Relaxed surfaces of PbMgTeO6 (P321)

Miller indices refer to the conventional cell with roughly a = 8.8 Å, c = 4.8 Å. A slab's termination, or an adsorbate's site, needn't be the most stable one. Unless it was free, the lattice is the bulk crystal's, which may come from another functional.

A (10-10) slab with H added as an adsorbate (1 H, 6 Mg, 36 O, 6 Pb and 6 Te atoms, net moment 1 μB), relaxed in r2SCAN with the first 18 atoms held:
55
Lattice="-9.5736 0 0 -4.7868 -8.8186 0 0 0 21.5221" pbc="T T F"
O -8.209 -4.269 5.905
O -3.453 -4.271 5.904
O -8.355 -1.082 5.896
O -3.572 -1.088 5.897
O -12.609 -7.278 6.096
O -7.805 -7.285 6.077
Pb -9.334 -2.847 6.723
Pb -4.565 -2.844 6.728
Te -12.065 -8.791 6.97
Te -7.277 -8.796 6.964
Mg -12.108 -5.578 7.12
Mg -7.303 -5.591 7.12
O -6.155 -1.484 7.471
O -1.358 -1.479 7.464
O -10.792 -7.557 7.769
O -6.02 -7.549 7.779
O -10.621 -4.374 7.87
O -5.837 -4.377 7.885
O -8.228 -0.269 8.577
O -3.419 -0.297 8.58
O -8.509 -5.88 8.677
O -8.497 -3.078 8.724
O -3.707 -5.858 8.8
O -3.703 -3.102 8.752
Pb -4.803 -7.651 9.504
Pb -9.532 -7.635 9.477
Te -9.598 -4.475 9.462
Te -4.811 -4.452 9.55
Mg -7.176 -1.821 9.523
Mg -2.336 -1.94 9.598
O -10.669 -5.9 10.193
O -5.881 -5.884 10.281
O -10.648 -3.247 10.429
O -5.918 -3.104 10.36
O -6.101 -0.206 10.447
O -1.281 -0.346 10.484
O -8.46 -4.595 10.986
O -8.287 -7.532 11.218
O -3.807 -4.392 11.23
O -13.32 -7.62 11.339
O -8.114 -1.441 11.442
O -3.447 -1.446 11.508
Mg -7.146 -5.803 11.833
Mg -11.583 -5.165 11.842
Te -11.857 -8.612 12.014
Te -2.315 -0.033 12.022
Pb -5.201 -2.851 12.449
Pb -8.914 -3.127 12.463
O -11.247 -7.029 12.718
O -6.483 -7.387 12.932
O -7.014 -4.039 13.052
O -10.655 -3.861 13.17
H -1.666 -2.14 13.199
O -6.196 -0.909 13.229
O -1.413 -1.183 13.285

A (10-10) slab with H added as an adsorbate (1 H, 6 Mg, 36 O, 6 Pb and 6 Te atoms, net moment 1 μB), relaxed in r2SCAN with the first 18 atoms held:
55
Lattice="-9.5736 0 0 -4.7868 -8.8186 0 0 0 21.5221" pbc="T T F"
O -8.209 -4.269 5.905
O -3.453 -4.271 5.904
O -8.355 -1.082 5.896
O -3.572 -1.088 5.897
O -12.609 -7.278 6.096
O -7.805 -7.285 6.077
Pb -9.334 -2.847 6.723
Pb -4.565 -2.844 6.728
Te -12.065 -8.791 6.97
Te -7.277 -8.796 6.964
Mg -12.108 -5.578 7.12
Mg -7.303 -5.591 7.12
O -6.155 -1.484 7.471
O -1.358 -1.479 7.464
O -10.792 -7.557 7.769
O -6.02 -7.549 7.779
O -10.621 -4.374 7.87
O -5.837 -4.377 7.885
O -8.21 -0.261 8.592
O -3.449 -0.295 8.563
O -8.491 -5.867 8.727
O -8.495 -3.087 8.705
O -3.713 -3.093 8.738
O -3.702 -5.86 8.78
Pb -9.547 -7.644 9.505
Pb -4.776 -7.614 9.476
Te -9.588 -4.468 9.474
Mg -7.148 -1.894 9.508
Te -4.814 -4.443 9.553
Mg -2.422 -1.852 9.562
O -10.679 -5.887 10.199
O -5.887 -5.898 10.261
O -10.712 -3.152 10.32
O -5.898 -3.127 10.392
O -1.265 -0.26 10.39
O -6.112 -0.271 10.507
O -8.551 -4.413 11.074
O -8.28 -7.523 11.203
O -3.784 -4.437 11.166
O -8.226 -1.535 11.349
O -13.217 -7.561 11.372
O -3.335 -1.422 11.56
Mg -7.197 -5.714 11.811
Mg -11.776 -5.418 11.795
Te -7.218 -0.032 11.996
Te -2.209 0 12.013
Pb -9.721 -2.874 12.267
Pb -5.109 -3.004 12.559
O -11.246 -7.164 12.748
O -6.59 -7.318 12.982
O -1 -1.045 13.044
O -10.809 -4.312 13.122
O -6.652 -4.329 13.154
O -6.443 -0.955 13.354
H -10.606 -7.327 13.452

A (10-10) slab with H added as an adsorbate (1 H, 6 Mg, 36 O, 6 Pb and 6 Te atoms, net moment 1 μB), relaxed in r2SCAN with the first 18 atoms held:
55
Lattice="-9.5736 0 0 -4.7868 -8.8186 0 0 0 21.5221" pbc="T T F"
O -8.209 -4.269 5.905
O -3.453 -4.271 5.904
O -8.355 -1.082 5.896
O -3.572 -1.088 5.897
O -12.609 -7.278 6.096
O -7.805 -7.285 6.077
Pb -9.334 -2.847 6.723
Pb -4.565 -2.844 6.728
Te -12.065 -8.791 6.97
Te -7.277 -8.796 6.964
Mg -12.108 -5.578 7.12
Mg -7.303 -5.591 7.12
O -6.155 -1.484 7.471
O -1.358 -1.479 7.464
O -10.792 -7.557 7.769
O -6.02 -7.549 7.779
O -10.621 -4.374 7.87
O -5.837 -4.377 7.885
O -8.238 -0.282 8.57
O -3.428 -0.318 8.561
O -8.513 -5.898 8.68
O -8.5 -3.09 8.69
O -3.715 -5.859 8.795
O -3.718 -3.081 8.771
Mg -2.196 -1.95 9.338
Pb -9.503 -7.649 9.518
Pb -4.815 -7.648 9.498
Te -9.596 -4.484 9.466
Mg -7.145 -1.882 9.494
Te -4.812 -4.458 9.576
O -10.661 -5.914 10.214
O -5.909 -5.894 10.295
O -10.646 -3.179 10.375
O -5.918 -3.142 10.405
O -1.4 -0.382 10.444
O -6.062 -0.264 10.419
O -8.48 -4.49 10.96
O -3.796 -4.431 11.226
O -13.281 -7.662 11.284
O -8.21 -7.623 11.276
O -8.076 -1.54 11.401
Mg -7.325 -5.801 11.843
Mg -11.721 -5.444 11.878
Te -11.88 -8.775 11.976
Te -6.816 -8.778 12.179
Pb -9.363 -3.006 12.388
Pb -5.482 -3.191 12.633
O -3.463 -1.108 12.719
O -11.286 -7.231 12.767
H -4.321 -0.627 12.818
O -6.39 -7.207 12.997
O -0.801 -1.073 13.022
O -10.676 -4.307 13.139
O -7.351 -4.104 13.13
O -6.079 -1.04 13.128

A (10-10) slab with H added as an adsorbate (1 H, 6 Mg, 36 O, 6 Pb and 6 Te atoms, net moment 1 μB), relaxed in r2SCAN with the first 18 atoms held:
55
Lattice="-9.5736 0 0 -4.7868 -8.8186 0 0 0 21.5221" pbc="T T F"
O -8.209 -4.269 5.905
O -3.453 -4.271 5.904
O -8.355 -1.082 5.896
O -3.572 -1.088 5.897
O -12.609 -7.278 6.096
O -7.805 -7.285 6.077
Pb -9.334 -2.847 6.723
Pb -4.565 -2.844 6.728
Te -12.065 -8.791 6.97
Te -7.277 -8.796 6.964
Mg -12.108 -5.578 7.12
Mg -7.303 -5.591 7.12
O -6.155 -1.484 7.471
O -1.358 -1.479 7.464
O -10.792 -7.557 7.769
O -6.02 -7.549 7.779
O -10.621 -4.374 7.87
O -5.837 -4.377 7.885
O -8.225 -0.267 8.571
O -3.426 -0.319 8.568
O -8.503 -5.881 8.694
O -8.489 -3.106 8.713
O -3.72 -5.844 8.799
O -3.729 -3.098 8.774
Pb -9.494 -7.652 9.501
Pb -4.792 -7.633 9.495
Te -9.61 -4.486 9.459
Mg -7.148 -1.835 9.465
Te -4.842 -4.454 9.564
Mg -2.379 -1.916 9.6
O -10.692 -5.912 10.172
O -5.914 -5.888 10.306
O -10.616 -3.169 10.406
O -5.958 -3.126 10.377
O -6.018 -0.264 10.438
O -1.234 -0.343 10.404
O -8.546 -4.569 11.02
O -8.189 -7.613 11.204
O -3.836 -4.423 11.224
O -13.151 -7.511 11.256
O -8.114 -1.397 11.294
O -3.336 -1.505 11.64
Mg -7.285 -5.86 11.848
Mg -11.846 -5.574 11.764
Te -11.836 -8.719 11.973
Te -2.141 -0.136 12.044
Pb -9.26 -2.947 12.291
Pb -5.4 -2.986 12.524
O -11.191 -7.199 12.775
O -6.481 -7.444 12.998
O -0.925 -1.262 13.035
O -10.77 -4.309 13.071
O -7.315 -3.986 13.065
O -6.28 -1.048 13.222
H -11.284 -3.755 13.673

A (10-10) slab (6 Mg, 36 O, 6 Pb and 6 Te atoms), relaxed in r2SCAN with the first 18 atoms held:
54
Lattice="-9.5736 0 0 -4.7868 -8.8186 0 0 0 21.5221" pbc="T T F"
O -8.209 -4.269 5.905
O -3.453 -4.271 5.904
O -8.355 -1.082 5.896
O -3.572 -1.088 5.897
O -12.609 -7.278 6.096
O -7.805 -7.285 6.077
Pb -9.334 -2.847 6.723
Pb -4.565 -2.844 6.728
Te -12.065 -8.791 6.97
Te -7.277 -8.796 6.964
Mg -12.108 -5.578 7.12
Mg -7.303 -5.591 7.12
O -6.155 -1.484 7.471
O -1.358 -1.479 7.464
O -10.792 -7.557 7.769
O -6.02 -7.549 7.779
O -10.621 -4.374 7.87
O -5.837 -4.377 7.885
O -8.237 -0.28 8.567
O -3.45 -0.285 8.561
O -8.482 -3.097 8.713
O -3.695 -3.1 8.713
O -8.49 -5.871 8.753
O -3.702 -5.87 8.763
Pb -9.579 -7.644 9.504
Pb -4.799 -7.643 9.506
Te -9.579 -4.465 9.501
Te -4.792 -4.463 9.51
Mg -7.189 -1.848 9.509
Mg -2.399 -1.849 9.503
O -10.671 -5.869 10.248
O -5.883 -5.867 10.259
O -10.678 -3.1 10.293
O -5.889 -3.095 10.298
O -6.14 -0.281 10.448
O -1.354 -0.285 10.449
O -8.533 -4.374 11.123
O -3.747 -4.37 11.133
O -13.167 -7.565 11.244
O -8.37 -7.561 11.239
O -8.217 -1.488 11.547
O -3.435 -1.487 11.556
Mg -11.844 -5.574 11.888
Mg -7.065 -5.581 11.891
Te -11.886 -8.788 12.045
Te -7.097 -8.792 12.048
Pb -9.814 -2.842 12.281
Pb -5.036 -2.841 12.289
O -11.347 -7.27 12.916
O -6.567 -7.275 12.926
O -10.919 -4.277 13.104
O -6.148 -4.275 13.106
O -6.019 -1.074 13.121
O -1.224 -1.078 13.117
